Relaxed structures: I4/mcm Mo5Si3(101) on Pm-3m LaZn(111)

2 cells of Mo5Si3(101) on 4 of LaZn(111), with [010] along [1-21]; the film is strained by −2.2% and −5.0% in the plane and +3.1% along its normal. The learned potential PET-MAD placed the film on the substrate, for up to three pairs of terminations. DFT then relaxed up to 6 Å on each side of the interface, with the rest of the substrate held and the rest of the film rigid, and the same atoms of each slab alone.

The interface (24 La, 60 Mo, 36 Si and 24 Zn atoms), relaxed in r2SCAN+rVV10:
144
Lattice="0 9.1523 0 -10.5681 0 0 0 0 38.4" pbc="T T F"
La -7.933 4.564 6.823
La -2.649 4.564 6.823
La -5.291 9.14 6.823
La -0.007 9.14 6.823
Zn -5.29 3.041 7.716
Zn -0.006 3.041 7.716
Zn -7.932 7.617 7.716
Zn -2.648 7.617 7.716
La -7.928 1.522 8.832
La -2.644 1.522 8.832
La -5.286 6.099 8.832
La -0.002 6.099 8.832
Zn -5.287 -0.001 9.857
Zn -0.003 -0.001 9.857
Zn -7.929 4.576 9.857
Zn -2.645 4.576 9.857
La -5.291 3.049 10.96
La -0.007 3.049 10.96
La -7.933 7.625 10.96
La -2.649 7.625 10.96
Zn -7.926 1.525 12.009
Zn -2.642 1.525 12.009
Zn -5.284 6.101 12.009
Zn 0 6.101 12.009
La -5.284 0 13.088
La 0 0 13.088
La -7.926 4.576 13.088
La -2.642 4.576 13.088
Zn -2.742 7.658 14.102
Zn -10.384 2.998 14.308
Zn -5.258 3.265 14.424
La -7.547 1.195 14.931
La -2.748 1.519 15.115
Zn -8.237 7.399 15.111
La -0.41 5.973 15.16
La -5.354 6.245 15.348
Zn -3.095 4.428 16.008
Zn -10.348 1.325 16.183
Zn -8.394 3.848 16.2
Zn -2.858 8.161 16.646
Zn -8.016 5.943 17.35
La -0.644 3.965 17.742
La -6.089 8.731 17.66
Zn -8.403 1.771 17.825
Zn -1.716 1.063 17.898
La -5.455 3.552 17.924
Zn -3.121 6.09 17.856
La -10.325 8.005 17.906
Mo -3.482 8.466 19.306
Mo -8.775 3.924 19.403
Si -2.963 4.431 19.801
Si -8.211 8.976 19.834
Si -4.766 1.357 19.928
Mo -10.042 1.522 19.922
Mo -4.77 6.144 19.927
Mo -7.579 6.582 19.889
Si -10.046 5.945 19.996
Mo -2.358 2.099 20.117
Mo -7.143 2.031 20.255
Mo -1.836 6.61 20.286
Si -1.367 9.023 20.478
Si -6.658 4.447 20.575
Mo -5.923 8.491 20.941
Mo -0.649 3.921 20.964
Mo -4.642 3.416 21.533
Mo -9.904 7.996 21.527
Si -9.104 2.91 21.887
Si -3.802 7.491 21.859
Mo -3.408 0.683 22.232
Mo -8.661 5.28 22.202
Si -5.788 1.38 22.325
Mo -0.485 1.398 22.281
Mo -5.765 6.006 22.294
Si -0.495 5.965 22.338
Mo -2.949 5.268 22.45
Mo -8.223 0.696 22.457
Si -2.462 2.909 22.732
Si -7.74 7.491 22.708
Mo -6.997 3.44 23.126
Mo -1.706 8.014 23.115
Mo -0.384 3.914 23.801
Mo -5.674 8.495 23.801
Si -4.898 4.428 24.121
Si -10.18 9.002 24.127
Mo -4.438 2.078 24.448
Mo -9.716 6.651 24.44
Si -6.859 1.393 24.57
Mo -1.565 1.374 24.564
Mo -6.85 5.952 24.568
Si -1.575 5.972 24.565
Mo -9.277 2.07 24.708
Mo -3.993 6.646 24.698
Si -8.819 4.429 25
Si -3.535 9.005 25
Mo -2.753 3.916 25.361
Mo -8.037 8.492 25.361
Mo -6.732 3.439 26.044
Mo -1.448 8.015 26.044
Si -0.662 2.93 26.404
Si -5.946 7.506 26.404
Mo -5.508 0.715 26.691
Mo -0.224 5.291 26.691
Si -7.929 1.39 26.801
Mo -2.625 1.399 26.824
Mo -7.91 5.975 26.824
Si -2.645 5.967 26.801
Mo -10.347 0.706 26.948
Mo -5.063 5.282 26.948
Si -4.578 2.93 27.203
Si -9.862 7.506 27.203
Mo -9.096 3.451 27.618
Mo -3.812 8.027 27.618
Mo -2.512 3.919 28.25
Mo -7.796 8.495 28.25
Si -7.042 4.434 28.679
Si -1.758 9.01 28.679
Mo -6.554 2.079 28.882
Mo -1.27 6.655 28.882
Si -9.018 1.394 29.017
Si -3.734 5.97 29.017
Mo -3.706 1.418 29.097
Mo -8.99 5.994 29.097
Mo -0.848 2.069 29.216
Mo -6.132 6.646 29.216
Si -0.338 4.422 29.354
Si -5.622 8.998 29.354
Mo -4.872 3.931 29.85
Mo -10.156 8.507 29.85
Mo -8.844 3.38 30.521
Mo -3.56 7.956 30.521
Mo -7.604 0.722 30.934
Mo -2.32 5.299 30.934
Si -2.956 2.933 31.108
Si -8.24 7.509 31.108
Mo -1.849 0.759 31.28
Mo -7.133 5.335 31.28
Mo -4.815 1.244 31.351
Mo -10.099 5.82 31.351
Si -9.979 1.27 31.538
Si -4.695 5.846 31.538
Si -6.572 2.932 31.554
Si -1.288 7.509 31.554
Mo -0.594 3.457 31.767
Mo -5.878 8.033 31.767

The strained slab of I4/mcm Mo5Si3(101) alone (60 Mo and 36 Si atoms), relaxed in r2SCAN+rVV10:
96
Lattice="0 9.1523 0 -10.5681 0 0 0 0 25.6" pbc="T T F"
Mo -8.859 3.953 6.727
Mo -3.575 8.53 6.727
Si -4.788 1.548 6.917
Si -2.921 4.434 6.871
Si -10.072 6.123 6.917
Si -8.205 9.011 6.871
Mo -9.94 1.616 7.024
Mo -4.655 6.192 7.024
Si -6.415 4.431 7.112
Si -1.131 9.007 7.112
Mo -2.327 2.024 7.246
Mo -7.611 6.6 7.246
Mo -7.165 2.099 7.524
Mo -1.881 6.675 7.524
Mo -0.647 4.003 7.939
Mo -5.931 8.579 7.939
Mo -4.647 3.458 8.67
Mo -9.931 8.034 8.67
Si -9.165 2.918 9.095
Si -3.881 7.494 9.095
Mo -3.395 0.702 9.281
Mo -0.509 1.352 9.303
Mo -8.679 5.278 9.281
Mo -5.793 5.928 9.303
Si -5.768 1.416 9.456
Si -0.484 5.992 9.456
Mo -8.204 0.702 9.574
Mo -2.92 5.278 9.574
Si -2.431 2.916 9.789
Si -7.715 7.492 9.789
Mo -7.003 3.478 10.266
Mo -1.719 8.054 10.266
Mo -0.398 3.929 10.882
Mo -5.682 8.505 10.882
Si -4.894 4.453 11.222
Si -10.178 9.03 11.222
Mo -1.57 1.399 11.644
Mo -4.43 2.104 11.556
Mo -6.854 5.975 11.644
Mo -9.714 6.68 11.556
Si -6.854 1.416 11.677
Si -1.57 5.992 11.677
Mo -9.285 2.088 11.802
Mo -4.001 6.664 11.802
Si -8.819 4.447 12.101
Si -3.535 9.023 12.101
Mo -2.753 3.934 12.461
Mo -8.037 8.51 12.461
Mo -6.732 3.456 13.144
Mo -1.448 8.033 13.144
Si -0.662 2.948 13.504
Si -5.946 7.524 13.504
Mo -5.508 0.733 13.791
Mo -0.224 5.309 13.791
Si -7.929 1.408 13.902
Mo -2.625 1.416 13.925
Mo -7.91 5.992 13.925
Si -2.645 5.984 13.902
Mo -10.347 0.724 14.048
Mo -5.063 5.3 14.048
Si -4.578 2.948 14.304
Si -9.862 7.524 14.304
Mo -9.096 3.469 14.718
Mo -3.812 8.045 14.718
Mo -2.512 3.937 15.351
Mo -7.796 8.513 15.351
Si -7.042 4.452 15.78
Si -1.758 9.028 15.78
Mo -6.554 2.096 15.983
Mo -1.27 6.673 15.983
Si -9.018 1.412 16.118
Si -3.734 5.988 16.118
Mo -3.706 1.436 16.198
Mo -8.99 6.012 16.198
Mo -0.848 2.087 16.316
Mo -6.132 6.663 16.316
Si -0.338 4.44 16.455
Si -5.622 9.016 16.455
Mo -4.872 3.949 16.95
Mo -10.156 8.525 16.95
Mo -8.844 3.398 17.622
Mo -3.56 7.974 17.622
Mo -7.604 0.74 18.035
Mo -2.32 5.316 18.035
Si -2.956 2.951 18.209
Si -8.24 7.527 18.209
Mo -1.849 0.777 18.381
Mo -7.133 5.353 18.381
Mo -4.815 1.262 18.452
Mo -10.099 5.838 18.452
Si -9.979 1.288 18.639
Si -4.695 5.864 18.639
Si -6.572 2.95 18.654
Si -1.288 7.527 18.654
Mo -0.594 3.475 18.868
Mo -5.878 8.051 18.868

The interface (24 La, 60 Mo, 36 Si and 24 Zn atoms), relaxed in r2SCAN+rVV10:
144
Lattice="0 9.1523 0 -10.5681 0 0 0 0 38.4" pbc="T T F"
La -7.933 4.564 6.626
La -2.649 4.564 6.626
La -5.291 9.14 6.626
La -0.007 9.14 6.626
Zn -5.29 3.041 7.519
Zn -0.006 3.041 7.519
Zn -7.932 7.617 7.519
Zn -2.648 7.617 7.519
La -7.928 1.522 8.635
La -2.644 1.522 8.635
La -5.286 6.099 8.635
La -0.002 6.099 8.635
Zn -5.287 -0.001 9.66
Zn -0.003 -0.001 9.66
Zn -7.929 4.576 9.66
Zn -2.645 4.576 9.66
La -5.291 3.049 10.763
La -0.007 3.049 10.763
La -7.933 7.625 10.763
La -2.649 7.625 10.763
Zn -7.926 1.525 11.812
Zn -2.642 1.525 11.812
Zn -5.284 6.101 11.812
Zn 0 6.101 11.812
La -5.284 0 12.891
La 0 0 12.891
La -7.926 4.576 12.891
La -2.642 4.576 12.891
Zn -5.423 3.102 13.923
Zn -7.863 7.781 13.906
Zn -0.182 2.948 14.009
Zn -2.425 7.48 14.186
La -3.093 1.37 14.742
La -10.136 5.947 14.789
La -5.364 6.124 14.917
La -7.764 1.58 15.255
Zn -0.666 8.938 15.869
Zn -2.161 4.501 15.97
Zn -5.352 8.993 16.935
Zn -7.75 4.685 16.985
La -10.525 2.582 17.149
La -8.727 7.833 17.202
Zn -2.368 0.853 17.461
La -4.71 3.171 17.481
La -2.718 7.149 17.546
Zn -0.222 5.543 17.575
Zn -5.691 6.431 17.888
Zn -7.909 2.713 18.701
Mo -6.687 0.05 19.314
Si -9.133 0.731 19.41
Mo -3.984 0.653 19.44
Si -2.141 2.273 19.384
Mo -9.059 5.101 19.475
Si -3.957 5.295 19.516
Mo -1.547 4.575 19.62
Si -7.388 6.875 19.608
Mo -0.937 0.078 19.726
Si -0.562 6.825 19.792
Mo -6.395 4.617 19.931
Si -5.92 2.222 20.125
Mo -10.367 2.722 20.437
Mo -5.111 7.291 20.52
Si -2.904 8.271 21.006
Mo -3.847 3.216 21.058
Mo -9.164 7.815 21.063
Si -8.359 3.742 21.5
Mo -7.893 1.338 21.703
Mo -10.3 5.308 21.734
Mo -2.613 5.949 21.748
Mo -4.944 0.603 21.806
Si -10.296 0.679 21.817
Si -4.988 5.253 21.883
Mo -2.174 1.328 21.952
Mo -7.433 5.957 22.073
Si -1.655 3.704 22.215
Si -6.95 8.305 22.196
Mo -0.989 7.784 22.582
Mo -6.217 3.18 22.654
Mo -10.178 2.712 23.293
Mo -4.885 7.302 23.35
Si -4.111 2.2 23.63
Si -9.434 6.806 23.645
Mo -3.648 4.548 23.961
Mo -8.942 9.142 23.954
Mo -6.065 0.681 24.075
Si -0.804 0.66 24.07
Si -6.065 5.239 24.106
Mo -0.771 5.255 24.059
Mo -8.503 4.567 24.203
Mo -3.22 9.136 24.229
Si -8.027 2.204 24.5
Si -2.718 6.775 24.478
Mo -1.974 2.721 24.868
Mo -7.258 7.297 24.868
Mo -5.953 3.199 25.551
Mo -0.669 7.775 25.551
Si -10.451 3.707 25.911
Si -5.167 8.283 25.911
Mo -10.013 1.346 26.198
Mo -4.729 5.922 26.198
Mo -7.138 0.658 26.334
Si -1.864 0.672 26.333
Si -7.148 5.248 26.333
Mo -1.854 5.234 26.334
Mo -4.282 1.356 26.467
Mo -9.566 5.932 26.467
Si -3.799 3.709 26.703
Si -9.083 8.285 26.703
Mo -8.323 3.198 27.113
Mo -3.039 7.774 27.113
Mo -1.747 2.722 27.781
Mo -7.031 7.298 27.781
Si -6.271 2.215 28.17
Si -0.987 6.791 28.17
Mo -5.765 4.57 28.429
Mo -0.481 9.146 28.429
Mo -8.25 0.671 28.579
Si -2.934 0.665 28.566
Si -8.218 5.242 28.566
Mo -2.966 5.247 28.579
Mo -5.333 0.028 28.715
Mo -0.049 4.604 28.715
Si -10.153 2.236 28.921
Si -4.869 6.812 28.921
Mo -4.116 2.735 29.359
Mo -9.4 7.311 29.359
Mo -8.03 3.178 30.012
Mo -2.746 7.754 30.012
Si -2.007 3.808 30.397
Si -7.291 8.384 30.397
Mo -1.575 1.398 30.537
Mo -6.859 5.974 30.537
Mo -6.286 1.393 30.847
Mo -1.002 5.969 30.847
Mo -9.328 0.729 30.885
Mo -4.044 5.305 30.885
Si -3.911 0.579 31.018
Si -9.195 5.155 31.018
Si -5.982 3.806 31.347
Si -0.698 8.382 31.347
Mo -10.429 3.08 31.379
Mo -5.145 7.656 31.379
Mo -3.79 2.834 31.867
Mo -9.074 7.41 31.867

The strained slab of I4/mcm Mo5Si3(101) alone (60 Mo and 36 Si atoms), relaxed in r2SCAN+rVV10:
96
Lattice="0 9.1523 0 -10.5681 0 0 0 0 25.6" pbc="T T F"
Si -2.07 2.259 6.297
Si -7.354 6.835 6.296
Mo -4.016 0.795 6.741
Si -9.093 0.871 6.675
Mo -9.3 5.372 6.741
Si -3.809 5.447 6.675
Mo -1.516 4.55 6.94
Mo -6.8 9.126 6.94
Mo -0.951 0.169 7.051
Si -6.085 2.313 7.116
Mo -6.235 4.745 7.05
Si -0.802 6.89 7.116
Mo -10.474 2.729 7.67
Mo -5.19 7.305 7.67
Mo -3.863 3.212 8.023
Mo -9.147 7.788 8.023
Si -8.213 3.685 8.15
Si -2.929 8.261 8.152
Si -10.225 0.675 9.041
Mo -4.94 0.679 8.972
Mo -7.886 1.413 9.001
Mo -10.224 5.255 8.972
Si -4.941 5.251 9.041
Mo -2.602 5.989 9.001
Mo -2.15 1.325 9.129
Mo -7.434 5.9 9.129
Si -1.704 3.704 9.444
Si -6.988 8.28 9.444
Mo -6.226 3.223 9.771
Mo -0.941 7.799 9.771
Mo -10.178 2.751 10.495
Mo -4.894 7.327 10.495
Si -4.122 2.23 10.797
Si -9.406 6.806 10.797
Mo -3.658 4.565 11.143
Mo -8.942 9.141 11.143
Mo -6.061 0.701 11.258
Si -0.795 0.682 11.254
Si -6.08 5.258 11.254
Mo -0.777 5.277 11.258
Mo -3.22 0.012 11.396
Mo -8.504 4.588 11.396
Si -8.022 2.227 11.683
Si -2.738 6.803 11.683
Mo -1.973 2.735 12.047
Mo -7.257 7.311 12.047
Mo -5.952 3.213 12.729
Mo -0.668 7.789 12.729
Si -10.45 3.721 13.089
Si -5.166 8.297 13.089
Mo -10.013 1.36 13.376
Mo -4.729 5.936 13.376
Mo -7.138 0.672 13.513
Si -1.863 0.686 13.512
Mo -1.854 5.248 13.513
Si -7.148 5.262 13.512
Mo -4.281 1.37 13.646
Mo -9.565 5.946 13.646
Si -3.799 3.723 13.882
Si -9.083 8.299 13.882
Mo -8.322 3.212 14.291
Mo -3.038 7.788 14.291
Mo -1.747 2.736 14.959
Mo -7.031 7.312 14.959
Si -6.271 2.229 15.349
Si -0.986 6.805 15.349
Mo -0.48 0.008 15.607
Mo -5.764 4.584 15.607
Si -2.933 0.679 15.744
Si -8.217 5.256 15.744
Mo -8.25 0.685 15.758
Mo -2.966 5.261 15.758
Mo -5.332 0.042 15.894
Mo -0.048 4.618 15.894
Si -10.152 2.249 16.1
Si -4.868 6.826 16.1
Mo -4.115 2.749 16.537
Mo -9.399 7.325 16.537
Mo -8.03 3.192 17.191
Mo -2.746 7.768 17.191
Si -2.007 3.822 17.575
Si -7.291 8.398 17.575
Mo -1.575 1.412 17.715
Mo -6.859 5.988 17.715
Mo -6.286 1.407 18.026
Mo -1.002 5.983 18.026
Mo -9.328 0.743 18.063
Mo -4.043 5.319 18.063
Si -3.91 0.593 18.196
Si -9.194 5.169 18.196
Si -5.982 3.82 18.525
Si -0.698 8.396 18.525
Mo -10.428 3.094 18.557
Mo -5.144 7.67 18.557
Mo -3.789 2.848 19.046
Mo -9.073 7.424 19.046

The interface (24 La, 60 Mo, 36 Si and 24 Zn atoms), relaxed in r2SCAN+rVV10:
144
Lattice="0 9.1523 0 -10.5681 0 0 0 0 38.4" pbc="T T F"
Zn -5.29 3.044 6.84
Zn -0.006 3.044 6.84
Zn -7.933 7.62 6.84
Zn -2.648 7.62 6.84
La -7.932 1.517 7.394
La -2.648 1.517 7.394
La -5.29 6.093 7.394
La -0.006 6.093 7.394
Zn -7.933 4.568 8.436
Zn -2.649 4.568 8.436
Zn -5.291 9.145 8.436
Zn -0.007 9.145 8.436
La -5.29 3.049 9.742
La -0.006 3.049 9.742
La -7.932 7.625 9.742
La -2.648 7.625 9.742
Zn -7.926 1.527 10.656
Zn -2.642 1.527 10.656
Zn -5.285 6.103 10.656
Zn 0 6.103 10.656
La -5.284 0 11.777
La 0 0 11.777
La -7.926 4.576 11.777
La -2.642 4.576 11.777
Zn -5.284 3.051 12.855
Zn 0 3.051 12.855
Zn -7.926 7.627 12.855
Zn -2.642 7.627 12.855
La -2.627 1.448 13.872
La -5.309 6.183 13.886
La -10.518 6.136 14.008
La -7.925 1.456 14.05
Zn -7.98 4.504 14.787
Zn -2.56 4.353 14.909
Zn -5.168 0.084 15.133
Zn -0.05 9.148 15.149
La -2.65 7.239 15.705
La -5.211 3.479 16.13
La -7.576 7.324 16.125
La -0.1 3.069 16.304
Zn -9.266 0.746 17.201
Zn -10.281 7.608 17.455
Zn -4.912 6.634 17.646
Zn -2.94 2.954 17.841
La -2.452 0.106 17.9
La -7.822 4.513 17.902
La -6.444 0.663 18.099
La -1.585 5.426 18.125
Mo -10.361 0.374 19.553
Mo -5.079 4.852 19.56
Mo -1.04 2.663 19.935
Si -9.87 4.421 19.949
Mo -9.181 6.817 19.966
Mo -6.291 7.223 19.955
Mo -3.963 2.215 20.094
Si -6.4 2.849 20.093
Si -1.067 7.469 20.119
Si -4.5 8.958 20.117
Mo -8.76 2.176 20.349
Mo -3.441 6.737 20.396
Si -8.169 8.922 20.588
Si -2.924 4.342 20.682
Mo -2.223 0.335 21.106
Mo -7.544 4.91 21.067
Mo -6.233 0.823 21.685
Mo -0.912 5.408 21.662
Si -0.117 1.34 22.001
Si -5.414 5.893 22.001
Mo -5.001 3.535 22.346
Mo -10.245 8.114 22.303
Mo -2.063 2.816 22.405
Si -7.403 2.86 22.437
Mo -7.356 7.39 22.397
Si -2.088 7.432 22.455
Mo -9.829 3.548 22.592
Mo -4.536 8.102 22.616
Si -4.043 1.32 22.817
Si -9.321 5.903 22.826
Mo -8.591 0.793 23.23
Mo -3.302 5.369 23.237
Mo -1.977 0.315 23.94
Mo -7.264 4.888 23.929
Si -1.207 4.382 24.25
Si -6.494 8.955 24.253
Mo -6.032 2.155 24.563
Mo -0.737 6.736 24.551
Si -8.45 2.833 24.689
Mo -3.157 2.851 24.677
Mo -8.442 7.433 24.673
Si -3.161 7.407 24.699
Mo -0.299 2.156 24.828
Mo -5.586 6.73 24.833
Si -5.124 4.376 25.121
Si -10.408 8.952 25.121
Mo -4.342 0.312 25.482
Mo -9.626 4.889 25.482
Mo -8.321 0.79 26.165
Mo -3.037 5.366 26.165
Si -2.25 1.299 26.525
Si -7.534 5.875 26.525
Mo -7.097 3.514 26.812
Mo -1.813 8.09 26.812
Si -9.518 2.838 26.922
Mo -4.214 2.83 26.945
Mo -9.498 7.406 26.945
Si -4.234 7.414 26.922
Mo -1.367 3.523 27.069
Mo -6.651 8.099 27.069
Si -6.167 1.298 27.324
Si -0.882 5.875 27.324
Mo -0.116 0.778 27.739
Mo -5.4 5.354 27.739
Mo -4.1 0.309 28.371
Mo -9.384 4.886 28.371
Si -3.346 4.371 28.8
Si -8.63 8.947 28.8
Mo -8.143 2.15 29.003
Mo -2.859 6.726 29.003
Si -0.038 2.835 29.138
Si -5.322 7.411 29.138
Mo -5.294 2.811 29.218
Mo -0.01 7.387 29.218
Mo -2.437 2.159 29.337
Mo -7.721 6.735 29.337
Si -7.21 4.383 29.475
Si -1.927 8.959 29.475
Mo -6.46 0.297 29.971
Mo -1.177 4.873 29.971
Mo -10.432 0.849 30.642
Mo -5.148 5.425 30.642
Mo -9.192 3.506 31.055
Mo -3.908 8.082 31.055
Si -4.545 1.296 31.229
Si -9.829 5.872 31.229
Mo -3.438 3.469 31.401
Mo -8.722 8.045 31.401
Mo -6.403 2.985 31.472
Mo -1.119 7.561 31.472
Si -8.16 1.296 31.675
Si -0.999 2.958 31.659
Si -2.876 5.872 31.675
Si -6.283 7.535 31.659
Mo -2.182 0.771 31.889
Mo -7.466 5.347 31.889
